Relaxed structures: amorphous SiO2/HfO2 with an oxide layer of 50% Ac and 50% Y

Each slab has the added oxide between SiO2 below and HfO2 above. Learned potentials melted, quenched and relaxed it. DFT then relaxed only its middle, for up to 12 steps.

A slab (Ac4Hf24O108Si24Y4), relaxed in r2SCAN:
164
Lattice="10.5 0 0 0 10.5 0 0 0 30" pbc="T T F"
O 0.8 4.905 5.492
O 2.121 7.28 5.476
O 0.813 2.128 5.837
O 10.127 7.461 5.847
O 3.674 9.359 5.781
O 4.831 1.484 5.886
O 3.021 3.514 5.953
Si 0.868 6.426 6.06
O 6.137 9.443 6.116
Si 1.425 3.586 6.24
O 0.05 10.174 6.25
Si 3.241 7.932 6.448
Si 4.831 10.38 6.36
Si 4.372 2.923 6.641
O 5.405 4.219 6.626
O 4.287 6.705 6.632
Si 9.913 8.779 6.801
O 6.742 6.724 6.869
Si 0.687 0.964 6.987
O 8.355 8.876 7.03
Si 6.857 8.357 7.112
Si 5.452 5.758 7.239
O 2.126 0.716 7.73
O 1.055 6.288 7.678
O 1.073 3.748 7.816
O 2.691 8.242 7.965
O 4.603 10.493 7.952
O 10.264 1.556 8.211
O 4.023 2.496 8.184
O 0.096 8.623 8.263
Si 3.498 0.993 8.582
Si 1.317 7.613 8.568
O 6.269 8.581 8.598
O 5.309 5.519 8.846
Si 0.381 2.865 8.97
O 1.663 2.573 9.849
O 9.731 3.452 9.944
O 1.587 7.25 10.141
O 3.32 0.674 10.158
Si 6.385 8.757 10.21
O 7.764 7.969 10.643
O 9.119 5.849 10.659
O 6.693 10.249 10.803
Si 2.227 1.576 10.934
Y 5.278 5.876 10.867
O 5.176 7.981 10.906
Si 9.862 4.51 11.167
O 0.926 4.909 11.188
Si 1.751 6.261 11.403
O 1.017 0.71 11.544
O 3.207 5.441 11.562
Si 8.195 6.772 11.592
O 8.778 1.221 11.691
O 2.951 2.572 11.946
Si 7.234 0.72 11.978
O 6.149 1.921 12.033
O 7.024 5.859 12.217
Si 10.162 0.836 12.458
Si 3.275 4.038 12.535
O 4.897 4.03 12.694
O 9.517 4.145 12.693
O 1.459 7.012 12.788
O 8.992 7.288 12.916
O 9.949 9.779 12.875
Si 5.498 2.585 13.369
O 7.287 0.151 13.501
O 0.115 1.74 13.708
Si 9.435 8.577 13.749
O 2.382 4.256 13.797
O 4.301 1.923 14.214
Y 7.634 4.883 14.314
O 6.637 2.986 14.423
Hf 0.435 3.784 14.37
Si 1.456 7.107 14.451
O 0.131 8.118 14.738
O 8.316 8.875 14.91
O 2.727 7.913 14.953
O 0.857 5.755 15.121
Si 7.167 10.165 15.062
Ac 2.357 0.493 15.155
O 9.245 3.871 15.407
O 5.751 9.568 15.364
O 6.008 5.457 15.478
O 1.121 2.741 15.927
Ac 4.905 7.441 16.205
O 7.855 0.541 16.251
O 0.259 10.463 16.423
Ac 4.794 3.34 16.476
Y 9.573 1.97 16.586
Hf 9.529 8.249 16.724
O 3.652 0.977 17.004
O 8.476 6.614 17.041
O 3.654 5.617 17.121
O 0.688 7.77 17.454
Ac 0.967 5.275 17.748
O 9.083 3.835 18.27
O 6.081 1.542 18.42
O 3.06 3.664 18.497
O 5.881 6.745 18.48
O 2.966 9.071 18.481
O 9.072 9.136 18.483
Y 0.866 10.079 18.47
O 6.022 4.228 18.585
O 5.964 9.497 18.609
O 9.596 1.242 18.742
Hf 7.798 5.557 18.731
Hf 4.228 0.251 18.803
Hf 7.633 0.232 18.929
Hf 4.227 5.46 19.063
O 2.162 1.005 19.372
O 9.76 6.228 19.391
O 2.303 6.251 19.454
Hf 9.356 2.885 20.041
Hf 6.038 2.819 20.108
Hf 5.97 8.09 20.119
Hf 2.638 2.728 20.168
Hf 9.355 7.94 20.217
Hf 2.701 8.026 20.204
O 4.412 1.611 20.322
O 7.599 6.881 20.305
O 7.702 1.607 20.399
O 0.741 3.594 20.423
O 4.402 6.897 20.535
O 0.744 8.913 20.471
O 7.798 4.172 20.563
O 7.737 9.424 20.61
O 4.324 4.119 20.678
O 4.286 9.42 20.659
O 2.525 2.927 22.281
O 6.022 2.929 22.283
O 9.524 2.923 22.285
O 2.524 8.175 22.297
O 6.022 8.176 22.297
O 9.523 8.172 22.296
O 2.525 0.201 22.485
O 6.027 0.201 22.487
O 9.525 0.196 22.49
O 2.524 5.453 22.482
O 6.029 5.453 22.487
O 9.526 5.451 22.483
Hf 0.775 4.339 22.767
Hf 4.275 4.341 22.767
Hf 7.777 4.339 22.771
Hf 0.776 9.587 22.781
Hf 4.275 9.588 22.781
Hf 7.774 9.586 22.783
Hf 2.526 1.677 23.867
Hf 6.025 1.677 23.868
Hf 9.526 1.672 23.869
Hf 2.525 6.92 23.877
Hf 6.027 6.922 23.878
Hf 9.527 6.919 23.877
O 0.778 2.967 24.238
O 4.271 2.969 24.238
O 7.771 2.966 24.24
O 0.776 0.529 24.299
O 4.276 0.53 24.297
O 7.775 0.528 24.302
O 0.774 5.773 24.298
O 4.275 5.774 24.297
O 7.78 5.773 24.301
O 0.775 8.214 24.253
O 4.274 8.214 24.253
O 7.77 8.213 24.254

A slab (Ac4Hf24O108Si24Y4), relaxed in r2SCAN:
164
Lattice="10.5 0 0 0 10.5 0 0 0 29" pbc="T T F"
O 0.289 7.352 5.143
O 8.168 8.371 5.141
O 7.539 0.433 5.301
O 2.95 8.216 5.348
O 5.524 9.154 5.273
O 8.546 5.795 5.351
O 7.878 3.098 5.677
Si 9.219 7.242 5.676
Si 7.068 9.426 5.743
O 3.415 0.221 6.003
O 10.325 4.081 6.048
Si 4.06 9.236 6.002
O 9.895 1.526 6.07
Si 1.636 7.568 6.069
Si 8.265 1.59 6.178
O 1.94 2.366 6.196
Si 8.732 4.411 6.169
Si 0.412 2.685 6.613
O 2.099 6.208 6.842
Si 2.875 1.327 7.047
O 9.375 7.399 7.293
O 1.203 8.597 7.259
O 7.112 9.356 7.375
O 4.313 8.902 7.553
O 4.19 2.051 7.693
O 8.316 4.594 7.713
O 7.849 1.303 7.757
O 9.588 9.929 8.007
Si 10.303 8.498 8.056
O 1.874 0.763 8.237
O 0.317 2.795 8.242
O 5.764 4.244 8.242
O 3.12 4.274 8.267
Si 2.657 5.803 8.317
Si 8.041 10.284 8.342
Si 4.426 3.384 8.596
O 3.954 6.67 8.772
Si 7.245 4.603 8.938
Si 4.004 8.25 9.018
Si 0.975 1.695 9.249
O 1.583 6.101 9.499
O 10.471 8.084 9.608
O 7.46 5.912 9.816
O 2.569 8.57 9.769
O 7.308 10.256 9.762
O 7.516 3.334 9.992
O 10.401 0.921 10.111
O 4.534 2.912 10.145
O 5.126 8.486 10.137
Si 1.402 7.538 10.289
O 1.959 2.386 10.395
Si 3.322 2.723 11.174
Si 7.18 10.4 11.352
Ac 8.72 7.171 11.453
Si 7.439 3.127 11.569
O 1.039 7.422 11.818
Si 5.268 8.332 11.767
O 7.349 1.463 11.859
O 8.491 9.669 11.893
O 3.168 4.163 11.97
Y 9.895 0.861 12.14
O 5.847 9.853 12.06
O 6.344 7.198 12.204
O 3.699 1.65 12.325
O 8.95 3.257 12.297
O 6.332 3.795 12.49
O 3.973 7.862 12.577
O 0.612 4.538 12.674
Y 4.978 5.551 13.086
Si 2.106 4.37 13.246
O 0.283 9.826 13.346
Si 9.628 4.383 13.354
O 8.73 5.707 13.355
Si 3.375 1.692 13.937
O 2.174 2.884 14.041
O 2.756 5.615 13.986
Ac 2.143 8.286 14.087
O 9.126 1.05 14.287
Y 6.911 1.636 14.382
O 3.015 0.229 14.454
Si 9.857 10.096 14.698
O 4.624 2.205 14.869
O 9.78 3.9 14.855
O 8.716 8.967 14.865
O 5.33 4.873 15.035
O 6.277 10.383 15.28
O 0.41 10.374 15.87
O 7.597 2.68 16.121
Ac 7.728 5.396 16.058
O 3.614 8.331 16.109
Ac 0.186 2.26 16.34
Y 4.153 0.031 16.453
Hf 4.346 3.723 16.483
Hf 7.456 9.072 16.462
O 6.131 7.571 16.721
O 2.778 2.267 16.952
O 8.763 7.457 17.047
O 3.059 5.192 17.116
O 8.594 0.06 17.31
Hf 4.304 7.03 17.463
O 5.57 5.087 17.624
O 9.402 4.917 17.745
O 5.359 2.493 17.76
O 6.076 10.342 17.753
Hf 7.263 1.754 17.884
O 2.519 10.357 17.987
O 9.375 2.056 18.442
O 2.289 7.208 18.376
O 1.069 3.444 18.909
Hf 9.247 7.113 18.908
O 4.394 8.508 18.946
Hf 2.552 1.785 18.992
Hf 2.288 5.156 19.025
O 0.121 8.757 19.105
Hf 9.427 10.446 19.132
O 7.412 3.39 19.19
O 7.883 8.731 19.228
O 3.65 3.54 19.309
Hf 2.197 8.926 19.278
Hf 9.465 3.924 19.378
Hf 5.556 4.213 19.41
Hf 6.018 9.495 19.53
O 0.789 0.738 19.724
O 0.401 5.875 19.721
O 4.204 5.903 19.701
O 7.838 5.924 19.742
O 4.148 0.707 19.792
O 7.528 0.665 19.766
O 2.376 2.317 21.325
O 5.872 2.313 21.323
O 9.376 2.311 21.323
O 2.369 7.565 21.319
O 5.875 7.562 21.321
O 9.378 7.562 21.321
O 2.374 5.038 21.514
O 5.876 5.037 21.515
O 9.375 5.034 21.51
O 2.376 10.29 21.515
O 5.875 10.287 21.513
O 9.375 10.286 21.512
Hf 0.626 0.906 21.806
Hf 4.126 0.907 21.807
Hf 7.626 0.904 21.805
Hf 0.624 6.156 21.803
Hf 4.125 6.154 21.802
Hf 7.627 6.153 21.803
Hf 2.374 3.571 22.907
Hf 5.875 3.569 22.906
Hf 9.375 3.57 22.905
Hf 2.373 8.819 22.903
Hf 5.874 8.819 22.903
Hf 9.375 8.818 22.904
O 0.625 2.279 23.278
O 4.126 2.28 23.279
O 7.624 2.278 23.275
O 0.623 4.721 23.332
O 4.124 4.721 23.332
O 7.626 4.72 23.333
O 0.624 7.528 23.277
O 4.121 7.529 23.27
O 7.627 7.528 23.273
O 0.624 9.97 23.333
O 4.125 9.969 23.332
O 7.624 9.969 23.332

A slab (Ac4Hf24O108Si24Y4), relaxed in r2SCAN:
164
Lattice="10.5 0 0 0 10.5 0 0 0 30" pbc="T T F"
O 8.62 4.161 5.487
O 0.747 5.16 5.645
O 5.714 4.137 5.68
O 2.702 7.331 5.773
O 5.277 7.773 5.959
O 3.892 2.138 6.107
O 7.341 6.293 6.096
Si 7.195 4.681 6.158
Si 10.064 4.243 6.307
O 3.81 9.864 6.284
O 3.202 4.806 6.396
Si 2.022 5.938 6.362
Si 4.367 3.67 6.53
Si 3.845 8.242 6.527
O 0.061 2.708 6.656
O 7.486 8.92 6.745
Si 6.628 7.547 6.813
O 9.301 0.423 6.925
Si 3.911 0.792 7.065
Si 8.727 9.537 7.577
O 7.202 4.192 7.696
O 1.394 6.51 7.745
O 9.757 8.275 7.659
Si 9.943 1.676 7.78
O 9.688 4.899 7.758
O 2.667 0.768 8.076
O 5.21 1.019 8.061
O 4.679 3.568 8.119
O 3.847 7.892 8.131
O 6.277 7.185 8.38
Si 0.535 7.675 8.465
Si 8.517 4.153 8.615
O 8.979 2.593 8.732
O 1.433 8.998 8.709
O 0.371 0.977 8.912
Si 5.148 2.332 9.048
O 8.257 10.079 9.027
Si 1.675 0.043 9.113
Si 4.896 7.31 9.238
O 6.554 2.462 9.84
O 0.136 7.092 9.91
O 8.322 4.867 10.056
O 4.097 1.826 10.178
O 4.458 6.103 10.22
O 5.093 8.573 10.251
Si 8.408 9.85 10.616
O 1.926 0.162 10.707
O 9.953 9.713 11.042
O 7.526 8.626 11.146
Si 6.978 2.015 11.345
O 7.826 0.643 11.442
Si 0.697 7.007 11.425
O 1.681 5.707 11.532
O 3.372 3.656 11.611
Si 7.79 4.666 11.588
O 6.139 4.77 11.601
Si 5.96 8.657 11.628
Si 4.039 2.184 11.747
Si 0.93 9.877 11.721
Si 5.026 5.913 11.755
O 1.593 8.381 11.839
O 8.045 3.064 11.931
O 5.621 2.101 12.254
O 5.7 7.231 12.389
Si 2.546 4.734 12.487
O 10.124 7.037 12.558
O 5.525 9.836 12.57
O 3.305 1.367 12.909
O 8.351 5.353 12.87
O 3.862 5.686 12.924
O 0.656 0.127 13.136
O 1.735 4.018 13.65
Y 8.969 0.331 14.176
Y 1.654 1.943 14.235
O 8.089 8.82 14.203
Ac 5.213 0.466 14.548
Ac 0.44 7.696 14.578
O 7.322 1.579 14.663
Ac 8.131 4.17 14.853
O 6.855 6.414 15.153
O 10.174 2.078 15.337
Y 4.591 6.619 15.265
Si 7.213 8.013 15.276
O 5.739 8.678 15.484
O 3.965 4.605 15.625
O 10.092 5.591 15.557
O 2.773 7.794 15.738
O 10.149 9.774 15.684
O 3.186 1.824 15.838
O 8.097 8.102 16.707
Hf 3.242 3.468 16.897
O 0.444 7.565 17.152
O 8.908 3.781 17.278
Hf 10.135 2.131 17.367
O 1.227 3.655 17.432
Hf 0.043 5.479 17.416
Hf 9.972 9.317 17.548
O 4.287 6.517 17.618
Hf 2.737 7.781 17.724
O 8.803 0.659 17.868
O 0.836 0.356 17.965
O 6.755 5.333 18.172
Hf 7.663 7.175 18.434
O 3.931 9.301 18.355
O 4.425 3.754 18.475
O 1.742 5.96 18.616
O 9.157 5.948 18.79
O 8.594 8.932 19.12
Hf 8.053 4.017 19.267
O 9.881 2.861 19.392
Hf 4.93 5.633 19.38
O 1.34 8.545 19.379
O 7.266 2.174 19.491
O 2.472 1.872 19.606
O 6.122 7.424 19.654
Hf 1.588 0.081 19.822
Hf 8.348 0.396 19.825
Y 1.375 3.669 19.993
O 3.601 7.287 20.15
Hf 4.838 8.918 20.097
Ac 4.922 2.137 20.262
Hf 1.617 6.806 20.463
O 6.477 10.283 20.534
O 10.242 0.155 20.639
O 6.521 4.687 20.565
O 3.202 4.896 20.674
O 0.172 5.361 20.735
O 3.404 10.248 20.764
O 1.509 3.536 22.322
O 5.007 3.541 22.319
O 8.516 3.536 22.322
O 1.512 8.785 22.329
O 5.011 8.79 22.327
O 8.52 8.785 22.33
O 1.508 0.813 22.525
O 5.009 0.815 22.519
O 8.512 0.811 22.523
O 1.51 6.064 22.523
O 5.012 6.068 22.515
O 8.512 6.064 22.519
Hf 3.261 4.953 22.803
Hf 6.761 4.954 22.802
Hf 10.261 4.951 22.807
Hf 3.258 10.202 22.812
Hf 6.759 10.202 22.811
Hf 10.261 10.199 22.816
Hf 1.508 2.291 23.91
Hf 5.008 2.291 23.904
Hf 8.51 2.288 23.908
Hf 1.512 7.536 23.914
Hf 5.013 7.537 23.909
Hf 8.514 7.535 23.913
O 3.26 1.145 24.334
O 6.757 1.145 24.332
O 10.258 1.143 24.338
O 3.258 3.586 24.278
O 6.758 3.585 24.274
O 10.259 3.584 24.283
O 3.265 6.391 24.331
O 6.761 6.391 24.33
O 10.261 6.389 24.335
O 3.26 8.834 24.286
O 6.763 8.833 24.283
O 10.264 8.832 24.292

A slab (Ac4Hf24O108Si24Y4), relaxed in r2SCAN:
164
Lattice="10.5 0 0 0 10.5 0 0 0 29" pbc="T T F"
O 6.755 5.609 5.182
O 3.919 6.022 5.172
O 9.316 6.219 5.189
O 10.026 8.776 5.188
O 8.464 3.611 5.356
O 1.366 6.71 5.355
O 8.96 0.891 5.571
Si 8.218 5.173 5.755
Si 10.4 7.28 5.756
O 2.693 2.35 5.869
O 5.055 3.831 5.923
Si 5.292 5.45 5.855
O 0.951 0.298 6.036
Si 9.948 10.167 6.039
Si 2.692 6.386 6.206
Si 8.991 2.382 6.275
Si 4.161 2.634 6.541
O 0.071 2.704 6.548
O 4.995 1.237 6.563
Si 1.38 1.749 6.634
O 3.12 7.67 7.1
O 5.401 6.365 7.222
O 5.299 9.043 7.175
O 2.547 5.173 7.299
O 8.339 5.241 7.374
O 10.437 7.407 7.387
O 9.418 9.768 7.537
O 8.08 2.36 7.629
Si 5.199 0.071 7.689
Si 4.609 7.704 7.757
O 3.86 3.095 8.063
O 1.715 1.569 8.198
O 6.625 0.3 8.397
Si 9.597 8.398 8.387
Si 3.162 4.442 8.627
O 3.906 0.121 8.668
O 8.208 7.57 8.656
Si 8.342 5.941 8.815
Si 7.508 1.553 8.904
Si 2.565 0.755 9.296
O 4.899 7.652 9.361
O 4.332 5.187 9.494
O 6.899 5.648 9.554
O 1.938 4.535 9.704
O 6.399 2.368 9.768
O 9.447 5.299 9.752
O 10.262 8.607 9.829
O 8.67 1.226 10.014
O 2.003 7.233 10.035
O 1.957 9.928 10.008
Si 5.473 6.222 10.075
O 2.854 1.929 10.33
Si 1.198 8.592 10.573
Si 1.899 5.771 10.763
Si 6.094 1.853 11.283
O 9.875 3.244 11.345
Si 9.607 4.877 11.326
Si 8.961 1.879 11.496
O 0.52 5.68 11.623
O 5.526 6.613 11.631
O 5.922 0.29 11.713
O 4.839 2.732 11.784
Si 3.335 2.074 11.854
O 2.983 5.682 11.968
Ac 4.227 8.914 12.023
O 7.464 2.323 12.159
O 1.295 8.492 12.157
O 9.67 0.762 12.438
O 8.625 5.435 12.45
O 3.161 0.635 12.497
O 2.48 3.171 12.644
Si 2.819 4.642 13.235
Ac 6.511 5.546 13.926
Ac 0.002 7.089 13.939
Y 6.674 0.738 14.083
Si 9.948 0.674 14.083
O 1.52 5.034 14.138
O 4.092 4.765 14.219
O 4.13 9.312 14.287
O 7.042 9.238 14.412
O 4.881 1.816 14.521
O 9.991 9.609 14.58
Y 2.875 0.857 14.706
O 0.783 1.286 14.676
O 8.69 1.599 14.658
O 8.351 6.79 15.013
O 2.511 6.997 15.608
O 5.569 7.105 15.668
O 2.915 2.927 15.79
O 6.699 3.817 15.771
Hf 2.545 4.967 15.978
Hf 7.31 8.167 15.959
Hf 3.865 8.373 16.044
Hf 4.898 2.864 16.192
O 6.621 1.217 16.333
O 2.47 9.871 16.276
Hf 8.255 2.602 16.544
Y 0.318 9.994 16.707
O 1.009 4.962 17.101
O 8.843 8.882 17.121
O 9.686 1.29 17.239
O 5.711 9.234 17.215
O 4.147 4.652 17.361
O 9.001 4.176 17.621
O 4.355 1.54 17.735
Hf 6.116 0.548 18.192
O 3.654 8.037 18.196
O 0.533 8.186 18.177
O 7.296 2.246 18.49
O 7.205 7.203 18.55
Hf 0.31 4.705 18.882
Hf 9.008 8.258 19.009
Hf 5.535 8.236 19.068
O 2.069 3.255 19.157
O 7.383 9.821 19.209
O 2.067 10.356 19.192
Y 9.123 1.211 19.304
Hf 3.522 4.791 19.293
Ac 7.345 4.799 19.255
Hf 2.049 8.279 19.343
Hf 3.117 1.503 19.35
O 1.955 6.082 19.456
O 9.66 6.309 19.683
O 4.818 10.128 19.746
O 4.926 6.327 19.829
O 4.635 3.099 19.87
O 9.905 3.146 19.877
O 9.967 9.819 19.883
O 3.341 1.236 21.455
O 8.592 1.242 21.452
O 3.345 4.737 21.455
O 8.595 4.743 21.454
O 3.347 8.242 21.458
O 8.598 8.235 21.455
O 0.616 1.236 21.648
O 5.87 4.738 21.649
O 0.625 8.236 21.649
O 5.866 1.238 21.651
O 0.62 4.737 21.65
O 5.872 8.235 21.651
Hf 4.752 2.988 21.939
Hf 10.002 2.987 21.936
Hf 4.756 6.487 21.939
Hf 10.004 6.488 21.939
Hf 4.753 9.986 21.94
Hf 10.005 9.985 21.935
Hf 2.087 1.235 23.037
Hf 7.337 1.237 23.037
Hf 2.088 4.734 23.039
Hf 7.339 4.737 23.038
Hf 2.091 8.236 23.04
Hf 7.341 8.236 23.039
O 3.379 2.986 23.407
O 8.629 2.989 23.405
O 3.382 6.484 23.408
O 8.633 6.487 23.41
O 3.382 9.988 23.413
O 8.631 9.989 23.403
O 0.938 2.985 23.465
O 6.189 2.989 23.466
O 0.941 6.487 23.468
O 6.192 6.486 23.468
O 0.94 9.985 23.464
O 6.191 9.986 23.465

A slab (Ac4Hf24O108Si24Y4), relaxed in r2SCAN:
164
Lattice="10.5 0 0 0 10.5 0 0 0 30" pbc="T T F"
O 10.09 9.16 5.4
O 9.346 1.275 5.484
O 10.116 6.56 5.469
O 9.196 4.045 5.616
O 2.081 8.043 5.709
Si 0.441 7.893 5.981
O 7.469 5.895 6.15
Si 9.2 10.285 6.176
Si 9.087 5.543 6.261
O 4.703 9.292 6.3
O 7.614 9.796 6.272
Si 9.341 2.633 6.405
O 5.853 1.203 6.466
O 4.55 5.86 6.457
Si 3.198 8.731 6.782
Si 6.062 10.117 6.811
O 5.995 3.833 6.927
Si 6.083 5.442 6.923
O 0.166 2.857 7.307
Si 6.465 2.39 7.409
O 8.076 2.392 7.385
O 2.293 9.936 7.376
O 0.282 7.858 7.623
O 10.027 10.475 7.581
O 1.754 5.787 7.724
Si 3.392 6.002 7.658
O 9.614 5.577 7.837
O 3.493 7.612 7.934
Si 1.002 10.329 8.275
O 6.267 6.156 8.366
Si 0.398 6.431 8.433
O 6.15 9.936 8.428
O 3.85 4.76 8.627
Si 0.568 2.601 8.849
O 1.461 1.271 8.857
O 6.029 2.026 8.927
Si 5.664 0.501 9.543
O 1.772 3.645 9.518
O 0.944 9.472 9.629
O 9.793 2.697 9.787
O 4.113 10.38 9.867
Si 3.334 4.084 10.02
Si 5.766 6.304 9.973
O 0.533 6.832 9.971
O 5.373 7.872 10.275
Si 0.274 8.356 10.639
O 4.56 5.355 10.706
O 7.051 5.939 10.873
O 9.226 8.512 10.882
O 3.812 2.918 11.002
Si 4.839 9.24 10.953
O 6.137 10.351 10.999
Si 9.756 2.585 11.458
Ac 2.151 0.672 11.554
O 10.437 1.182 11.798
O 8.277 2.948 11.915
O 1.226 8.634 11.909
O 0.381 3.701 11.97
Y 8.194 7.233 12.228
O 3.864 8.957 12.182
Ac 6.277 3.978 12.321
O 1.923 5.81 12.537
O 9.735 5.982 12.763
Si 0.5 5.019 12.899
Hf 2.405 7.584 13.249
O 6.814 6.286 13.675
O 2.757 1.107 13.857
O 4.935 3.374 14.372
O 0.779 4.5 14.418
O 0.87 7.867 14.543
Y 2.733 3.378 14.605
O 3.604 6.995 14.689
O 6.921 1.631 14.992
O 7.255 4.215 15.065
O 9.537 9.98 15.055
Si 7.141 5.844 15.195
Si 2.813 0.54 15.387
Si 6.186 2.978 15.379
Si 0.293 9.106 15.484
O 1.615 10.026 15.707
O 4.183 10.226 15.767
O 8.383 6.559 15.943
O 2.731 1.92 16.214
O 2.844 4.69 16.303
O 5.96 6.244 16.254
Y 8.336 0.75 16.353
Ac 0.271 5.863 16.454
Hf 3.908 6.348 16.517
O 5.757 3.005 16.934
O 10.371 8.355 16.881
O 6.533 9.739 16.942
O 9.35 2.558 17.053
Si 4.939 9.721 17.102
O 2.325 7.164 17.427
O 4.65 8.146 17.56
Y 7.077 7.656 17.672
Ac 3.033 3.119 18.359
O 4.197 10.362 18.425
O 4.796 5.042 18.494
O 8.641 10.143 18.473
O 0.822 4.691 18.604
O 0.98 2.019 18.705
Hf 6.444 3.542 18.731
O 8.179 4.691 18.655
O 1.328 9.92 18.725
Hf 9.794 3.092 18.855
Hf 2.794 8.527 18.923
Hf 10.115 8.812 18.857
O 8.847 7.253 19.008
O 7.811 2.154 19.204
O 5.18 2.303 19.571
O 0.963 7.536 19.684
O 6.414 6.981 19.769
O 3.317 7.1 20.177
Hf 8.27 0.538 20.28
Hf 1.176 0.79 20.283
Hf 1.322 5.71 20.296
Hf 4.798 5.864 20.311
Hf 8.13 5.86 20.273
Hf 4.558 0.606 20.361
O 2.881 1.747 20.5
O 9.883 1.836 20.567
O 2.984 4.609 20.724
O 6.494 4.551 20.733
O 9.925 9.748 20.749
O 6.438 10.199 20.728
O 9.944 4.857 20.773
O 2.999 9.705 20.753
O 1.203 0.516 22.43
O 4.714 0.511 22.435
O 8.214 0.516 22.432
O 1.198 5.764 22.427
O 4.714 5.761 22.429
O 8.202 5.767 22.43
O 1.203 3.24 22.621
O 4.706 3.235 22.619
O 8.204 3.24 22.623
O 1.209 8.491 22.617
O 4.711 8.488 22.622
O 8.21 8.489 22.627
Hf 2.955 4.354 22.908
Hf 6.455 4.358 22.913
Hf 9.952 4.359 22.911
Hf 2.959 9.607 22.914
Hf 6.462 9.607 22.916
Hf 9.959 9.611 22.914
Hf 1.204 1.774 24.012
Hf 4.707 1.773 24.014
Hf 8.206 1.773 24.014
Hf 1.206 7.024 24.007
Hf 4.708 7.021 24.011
Hf 8.208 7.021 24.015
O 2.956 0.482 24.381
O 6.463 0.483 24.385
O 9.959 0.483 24.388
O 2.955 2.923 24.439
O 6.452 2.924 24.442
O 9.954 2.925 24.441
O 2.956 5.731 24.373
O 6.457 5.731 24.387
O 9.953 5.732 24.383
O 2.956 8.171 24.439
O 6.456 8.173 24.444
O 9.962 8.174 24.441

A slab (Ac4Hf24O108Si24Y4), relaxed in r2SCAN:
164
Lattice="10.5 0 0 0 10.5 0 0 0 30" pbc="T T F"
O 8.869 8.301 5.473
O 10.175 5.834 5.594
O 0.759 0.532 5.731
O 6.502 7.397 5.72
O 6.655 10.052 5.723
O 0.396 3.266 5.776
O 6.299 2.237 5.86
O 8.28 4 5.875
O 0.887 8.255 6.035
Si 7.415 8.677 6.118
Si 10.03 7.358 6.161
Si 9.808 4.388 6.269
O 5.803 4.938 6.272
Si 6.811 3.659 6.466
Si 0.844 1.93 6.581
Si 6.358 0.833 6.704
Si 0.954 9.727 6.716
Si 6.037 6.415 6.916
O 2.39 1.992 7.144
O 4.859 0.7 7.42
O 2.43 9.941 7.384
O 7.738 0.859 7.603
O 4.779 7.23 7.558
O 9.678 7.114 7.724
O 10.159 9.803 7.738
O 10.222 1.77 7.781
O 7.6 8.695 7.76
Si 3.263 0.778 7.855
O 9.866 4.404 7.884
O 6.827 3.411 8.063
O 7.197 6.24 8.074
Si 9.21 0.554 8.25
Si 8.287 7.394 8.493
O 2.878 5.903 8.625
O 4.265 3.652 8.882
Si 3.914 7.117 8.901
Si 5.776 3.333 9.258
O 1.603 3.749 9.391
Si 0.032 4.34 9.393
O 3.171 8.443 9.444
O 3.186 0.947 9.469
Si 3.03 4.512 9.474
O 8.964 0.156 9.838
O 6.048 1.973 10.005
O 8.438 7.857 10
O 0.149 5.816 10.08
O 4.921 6.754 10.15
O 9.773 3.266 10.33
O 6.18 4.518 10.338
O 0.68 8.465 10.596
Si 8.108 9.365 10.595
O 6.555 9.688 10.573
Y 4.871 0.389 10.924
Si 2.321 8.511 10.854
O 3.601 4.709 10.993
Si 5.059 5.474 11.143
Ac 1.178 1.54 11.326
Si 0.575 6.899 11.252
O 2.244 7.013 11.553
Ac 7.746 3.101 11.685
O 2.901 9.743 11.718
O 8.705 9.153 12.069
O 5.742 1.67 12.575
O 1.221 3.8 12.604
O 5.674 5.599 12.586
O 10.295 6.614 12.6
O 0.15 0.069 13.144
O 8.149 0.92 13.067
O 2.766 1.874 13.098
Si 9.137 10.092 13.299
Si 6.6 0.973 13.713
Si 2.382 3.349 13.697
O 8.554 3.83 13.761
O 6.083 9.948 13.933
Y 10.372 4.98 14.004
O 3.461 4.432 14.167
Ac 2.761 10.193 14.6
Y 5.224 5.671 14.709
O 8.535 9.363 14.691
O 6.371 7.526 14.942
O 1.315 3.248 15.013
O 6.882 1.8 15.06
Si 6.883 9.011 15.062
O 4.244 1.199 15.552
Hf 8.073 3.526 15.744
O 0.999 0.725 15.8
O 9.497 4.979 15.989
O 6.381 4.554 16.073
Si 0.827 2.243 16.234
O 9.745 2.472 16.541
O 6.558 9.743 16.481
O 2.608 8.899 16.559
Hf 5.671 1.272 16.771
Ac 10.017 9.576 17.391
O 7.272 2.58 17.459
O 1.552 2.864 17.583
O 4.641 2.723 18.054
Y 10.102 4.327 18.087
O 4.857 0.155 18.307
O 4.62 5.308 18.28
O 1.506 5.391 18.257
O 4.818 8.134 18.334
O 1.436 0.224 18.355
O 8.06 0.184 18.361
O 8.054 5.104 18.373
O 8.275 8.003 18.45
Hf 6.306 4.086 18.456
Hf 2.897 9.198 18.48
Hf 3.013 4.045 18.59
O 0.951 8.164 18.697
Hf 6.554 9.205 18.725
O 9.921 2.604 19.518
Hf 8.237 1.435 19.846
Hf 8.07 6.537 19.806
Hf 4.728 6.741 19.829
Hf 1.115 1.388 19.857
Hf 4.655 1.432 19.887
O 6.465 2.608 19.926
Hf 1.364 6.639 19.851
O 2.869 2.617 19.978
O 3.024 7.816 20.056
O 9.983 5.728 20.166
O 6.466 7.808 20.215
O 3.053 0.081 20.31
O 6.428 0.054 20.339
O 9.959 0.176 20.345
O 3.008 5.275 20.315
O 6.382 5.297 20.262
O 1.211 1.255 21.964
O 4.715 1.25 21.963
O 8.219 1.254 21.967
O 1.215 6.506 21.976
O 4.717 6.501 21.972
O 8.222 6.503 21.971
O 1.218 3.978 22.172
O 4.714 3.974 22.161
O 8.22 3.977 22.166
O 1.219 9.225 22.163
O 4.72 9.223 22.158
O 8.223 9.226 22.161
Hf 2.969 10.34 22.443
Hf 6.471 10.341 22.447
Hf 9.97 10.345 22.45
Hf 2.967 5.092 22.459
Hf 6.467 5.091 22.453
Hf 9.969 5.095 22.46
Hf 4.715 2.503 23.549
Hf 1.216 2.503 23.554
Hf 8.217 2.505 23.553
Hf 1.22 7.759 23.558
Hf 4.721 7.757 23.553
Hf 8.222 7.757 23.554
O 2.965 1.21 23.914
O 6.466 1.21 23.919
O 9.967 1.212 23.924
O 2.969 6.464 23.93
O 6.472 6.461 23.924
O 9.969 6.465 23.934
O 2.969 3.651 23.986
O 6.464 3.652 23.976
O 9.966 3.654 23.986
O 2.972 8.906 23.977
O 6.47 8.903 23.975
O 9.97 8.908 23.981
